Relaxed structures from a DFT study of SiCl3 adsorbed on Mo(111)

They can include metastable forms and reference structures, such as a clean host or a free molecule. Learned potentials proposed many of the starting structures, and made any amorphous part.

A slab (Cl3Mo84Si), relaxed in rev-vdW-DF2 with the first 42 atoms held:
88
Lattice="11.7814 0 0 -5.8907 10.203 0 0 0 27.5" pbc="T T F"
Mo 9.257 0.486 6
Mo 1.683 1.943 6
Mo 5.891 3.401 6
Mo -1.683 4.859 6
Mo 2.525 6.316 6
Mo 6.732 7.774 6
Mo -0.841 9.231 6
Mo 6.732 0.972 6.909
Mo -0.841 2.429 6.909
Mo 3.366 3.887 6.909
Mo 7.574 5.344 6.909
Mo 0 6.802 6.909
Mo 4.208 8.26 6.909
Mo -3.366 9.717 6.909
Mo 0 0 7.818
Mo 4.208 1.458 7.818
Mo 8.415 2.915 7.818
Mo 0.842 4.373 7.818
Mo 5.049 5.83 7.818
Mo -2.525 7.288 7.818
Mo 1.683 8.745 7.818
Mo 9.257 0.486 8.727
Mo 1.683 1.943 8.727
Mo 5.891 3.401 8.727
Mo -1.683 4.859 8.727
Mo 2.525 6.316 8.727
Mo 6.732 7.774 8.727
Mo -0.841 9.231 8.727
Mo 6.732 0.972 9.636
Mo -0.841 2.429 9.636
Mo 3.366 3.887 9.636
Mo 7.574 5.344 9.636
Mo 0 6.802 9.636
Mo 4.208 8.26 9.636
Mo -3.366 9.717 9.636
Mo 0 0 10.545
Mo 4.208 1.458 10.545
Mo 8.415 2.915 10.545
Mo 0.842 4.373 10.545
Mo 5.049 5.83 10.545
Mo -2.525 7.288 10.545
Mo 1.683 8.745 10.545
Mo 9.261 0.484 11.467
Mo 1.68 1.944 11.467
Mo 5.889 3.405 11.469
Mo -1.681 4.86 11.469
Mo 2.524 6.314 11.469
Mo 6.731 7.774 11.472
Mo -0.846 9.228 11.469
Mo 6.73 0.967 12.315
Mo -0.85 2.429 12.397
Mo 3.365 3.874 12.398
Mo 7.575 5.334 12.4
Mo 0.004 6.802 12.399
Mo 4.2 8.254 12.4
Mo -3.366 9.719 12.401
Mo 4.22 1.453 13.278
Mo 8.399 2.898 13.277
Mo 0.837 4.371 13.296
Mo 5.043 5.831 13.299
Mo -2.534 7.286 13.299
Mo 1.672 8.76 13.274
Mo 5.888 10.2 13.298
Mo 9.254 0.481 14.238
Mo 5.883 3.398 14.242
Mo -0.851 9.226 14.242
Mo 1.697 1.936 14.276
Mo -1.706 4.84 14.276
Mo 2.509 6.332 14.279
Mo 6.724 7.771 14.291
Mo 6.724 0.964 14.995
Mo -0.869 2.428 15.025
Mo 3.366 3.864 15.027
Mo 7.573 5.311 15.034
Mo 0.004 6.817 15.027
Mo 4.173 8.264 15.035
Mo -3.354 9.733 15.036
Mo -0.001 0.002 15.742
Mo 0.829 4.368 15.738
Mo 5.033 5.831 15.74
Mo -2.535 7.272 15.741
Mo 8.455 2.967 15.849
Mo 4.121 1.469 15.853
Mo 1.698 8.672 15.85
Si 6.709 0.97 17.348
Cl 4.801 1.331 18.391
Cl 7.971 2.441 18.39
Cl 1.45 9.335 18.388

A slab (Cl3Mo84Si), relaxed in rev-vdW-DF2 with the first 42 atoms held:
88
Lattice="11.7814 0 0 -5.8907 10.203 0 0 0 27.5" pbc="T T F"
Mo 9.257 0.486 6
Mo 1.683 1.943 6
Mo 5.891 3.401 6
Mo -1.683 4.859 6
Mo 2.525 6.316 6
Mo 6.732 7.774 6
Mo -0.841 9.231 6
Mo 6.732 0.972 6.909
Mo -0.841 2.429 6.909
Mo 3.366 3.887 6.909
Mo 7.574 5.344 6.909
Mo 0 6.802 6.909
Mo 4.208 8.26 6.909
Mo -3.366 9.717 6.909
Mo 0 0 7.818
Mo 4.208 1.458 7.818
Mo 8.415 2.915 7.818
Mo 0.842 4.373 7.818
Mo 5.049 5.83 7.818
Mo -2.525 7.288 7.818
Mo 1.683 8.745 7.818
Mo 9.257 0.486 8.727
Mo 1.683 1.943 8.727
Mo 5.891 3.401 8.727
Mo -1.683 4.859 8.727
Mo 2.525 6.316 8.727
Mo 6.732 7.774 8.727
Mo -0.841 9.231 8.727
Mo 6.732 0.972 9.636
Mo -0.841 2.429 9.636
Mo 3.366 3.887 9.636
Mo 7.574 5.344 9.636
Mo 0 6.802 9.636
Mo 4.208 8.26 9.636
Mo -3.366 9.717 9.636
Mo 0 0 10.545
Mo 4.208 1.458 10.545
Mo 8.415 2.915 10.545
Mo 0.842 4.373 10.545
Mo 5.049 5.83 10.545
Mo -2.525 7.288 10.545
Mo 1.683 8.745 10.545
Mo 5.886 3.399 11.438
Mo 9.257 0.482 11.478
Mo 1.681 1.944 11.473
Mo -1.677 4.852 11.47
Mo 2.522 6.32 11.477
Mo 6.732 7.775 11.469
Mo -0.841 9.233 11.473
Mo 6.734 0.972 12.397
Mo -0.836 2.409 12.362
Mo 3.362 3.89 12.394
Mo 7.572 5.333 12.37
Mo 0.006 6.797 12.383
Mo 4.195 8.264 12.371
Mo -3.368 9.711 12.351
Mo 4.192 1.446 13.315
Mo 8.434 2.906 13.312
Mo 0.85 4.361 13.34
Mo 5.03 5.851 13.313
Mo -2.533 7.278 13.315
Mo 1.672 8.764 13.339
Mo 5.887 10.191 13.328
Mo 5.883 3.401 14.064
Mo 1.666 1.942 14.193
Mo -1.693 4.853 14.174
Mo 6.729 7.777 14.175
Mo -0.849 9.249 14.23
Mo 9.267 0.484 14.255
Mo 2.52 6.307 14.251
Mo -0.808 2.381 15.049
Mo -0.013 6.787 15.021
Mo -3.375 9.667 15.028
Mo 6.711 1.026 15.101
Mo 3.383 3.892 15.101
Mo 7.555 5.323 15.055
Mo 4.165 8.29 15.061
Mo 4.154 1.5 15.849
Mo 0.771 4.388 15.813
Mo 5.1 5.842 15.84
Mo -2.499 7.224 15.772
Mo 1.605 8.743 15.785
Mo -5.834 10.136 15.845
Mo 8.408 2.964 15.851
Si 5.876 3.386 16.573
Cl 2.456 0.238 17.394
Cl -1.268 3.076 17.392
Cl 4.996 7.996 17.387
